Relaxed structures: P-3m1 MgCl2(0001) on Fm-3m Cs2PtCl6(111)

4 cells of MgCl2(0001) on 1 of Cs2PtCl6(111), with [2-1-10] along [10-1]; the film is strained by −0.7% and −0.7% in the plane and +0.6% along its normal. The learned potential PET-MAD placed the film on the substrate, for up to three pairs of terminations. DFT then relaxed up to 6 Å on each side of the interface, with the rest of the substrate held and the rest of the film rigid, and the same atoms of each slab alone.

The interface (56 Cl, 8 Cs, 16 Mg and 4 Pt atoms), relaxed in r2SCAN+rVV10:
84
Lattice="7.1792 0 0 -3.5896 6.2174 0 0 0 57.6" pbc="T T F"
Cs 0.005 4.144 6.846
Cl 1.66 0.959 6.906
Cl 5.527 0.957 6.909
Cl 3.59 4.309 6.907
Pt 0.004 0.002 8.255
Cl 0.001 1.907 9.615
Cl -1.935 5.267 9.616
Cl 1.942 5.265 9.613
Cs 3.595 2.077 9.76
Cs 0 0 12.694
Cl 3.59 0.163 12.809
Cl 1.936 3.027 12.809
Cl 5.243 3.027 12.809
Pt 3.59 2.072 14.159
Cl 1.936 1.118 15.509
Cl 5.243 1.118 15.509
Cl 3.59 3.982 15.509
Cs 0 4.145 15.624
Cs 3.59 2.072 18.555
Cl 0 2.235 18.67
Cl -1.654 5.1 18.67
Cl 1.654 5.1 18.67
Pt 0 4.145 20.021
Cl -1.654 3.19 21.371
Cl 1.654 3.19 21.371
Cl 0 6.054 21.371
Cs 0 0 21.486
Cs -0.013 4.155 24.43
Cl 5.509 0.967 24.547
Cl 1.632 0.966 24.551
Cl 3.571 4.325 24.552
Pt 7.158 0.016 25.91
Cl -0.023 1.928 27.251
Cs 3.566 2.092 27.271
Cl -1.958 5.28 27.257
Cl 1.912 5.281 27.253
Cl 3.566 0.037 30.411
Cl 7.156 0.034 30.437
Cl 1.774 3.14 30.41
Cl 5.359 3.14 30.41
Mg 1.763 1.065 31.8
Mg 5.369 1.065 31.8
Mg -0.023 4.179 31.791
Mg 3.566 4.189 31.798
Cl -0.023 2.116 33.181
Cl 3.566 2.107 33.171
Cl -1.81 5.21 33.18
Cl 1.764 5.21 33.18
Cl -0.018 0.038 36.275
Cl 3.572 0.038 36.275
Cl -1.813 3.147 36.275
Cl 1.777 3.147 36.275
Mg 1.777 1.075 37.65
Mg 5.367 1.075 37.65
Mg -0.018 4.184 37.65
Mg 3.572 4.184 37.65
Cl -0.018 2.111 39.024
Cl 3.572 2.111 39.024
Cl -1.813 5.22 39.024
Cl 1.777 5.22 39.024
Cl -0.018 0.038 42.156
Cl 3.572 0.038 42.156
Cl -1.813 3.147 42.156
Cl 1.777 3.147 42.156
Mg 1.777 1.075 43.531
Mg 5.367 1.075 43.531
Mg -0.018 4.184 43.531
Mg 3.572 4.184 43.531
Cl -0.018 2.111 44.906
Cl 3.572 2.111 44.906
Cl -1.813 5.22 44.906
Cl 1.777 5.22 44.906
Cl 3.567 0.033 48.005
Cl 7.157 0.033 48.005
Cl 1.773 3.141 48.005
Cl 5.362 3.141 48.005
Mg 1.771 1.069 49.378
Mg 5.361 1.069 49.378
Mg -0.024 4.177 49.378
Mg 3.566 4.177 49.378
Cl -0.021 2.106 50.765
Cl 3.569 2.106 50.765
Cl -1.816 5.214 50.765
Cl 1.774 5.214 50.765

The strained slab of P-3m1 MgCl2(0001) alone (32 Cl and 16 Mg atoms), relaxed in r2SCAN+rVV10:
48
Lattice="7.1792 0 0 -3.5896 6.2174 0 0 0 33.6" pbc="T T F"
Cl -0.024 0.045 6.635
Cl 3.565 0.047 6.634
Cl -1.817 3.153 6.634
Cl 1.773 3.153 6.633
Mg 1.769 1.083 8.02
Mg 5.361 1.083 8.02
Mg -0.023 4.193 8.017
Mg 3.566 4.192 8.017
Cl -0.023 2.119 9.393
Cl 3.567 2.117 9.393
Cl -1.817 5.225 9.394
Cl 1.774 5.228 9.393
Cl -0.014 0.041 12.477
Cl 3.576 0.041 12.477
Cl -1.809 3.15 12.477
Cl 1.781 3.15 12.477
Mg 1.781 1.077 13.851
Mg 5.371 1.077 13.851
Mg -0.014 4.186 13.851
Mg 3.576 4.186 13.851
Cl -0.014 2.114 15.226
Cl 3.576 2.114 15.226
Cl -1.809 5.222 15.226
Cl 1.781 5.222 15.226
Cl -0.014 0.041 18.358
Cl 3.576 0.041 18.358
Cl -1.809 3.15 18.358
Cl 1.781 3.15 18.358
Mg 1.781 1.077 19.733
Mg 5.371 1.077 19.733
Mg -0.014 4.186 19.733
Mg 3.576 4.186 19.733
Cl -0.014 2.114 21.108
Cl 3.576 2.114 21.108
Cl -1.809 5.222 21.108
Cl 1.781 5.222 21.108
Cl -0.018 0.035 24.206
Cl 3.571 0.035 24.206
Cl -1.813 3.144 24.206
Cl 1.777 3.144 24.206
Mg 1.775 1.071 25.58
Mg 5.365 1.071 25.58
Mg -0.02 4.18 25.58
Mg 3.57 4.18 25.58
Cl -0.017 2.108 26.967
Cl 3.573 2.108 26.967
Cl -1.812 5.217 26.967
Cl 1.778 5.217 26.967
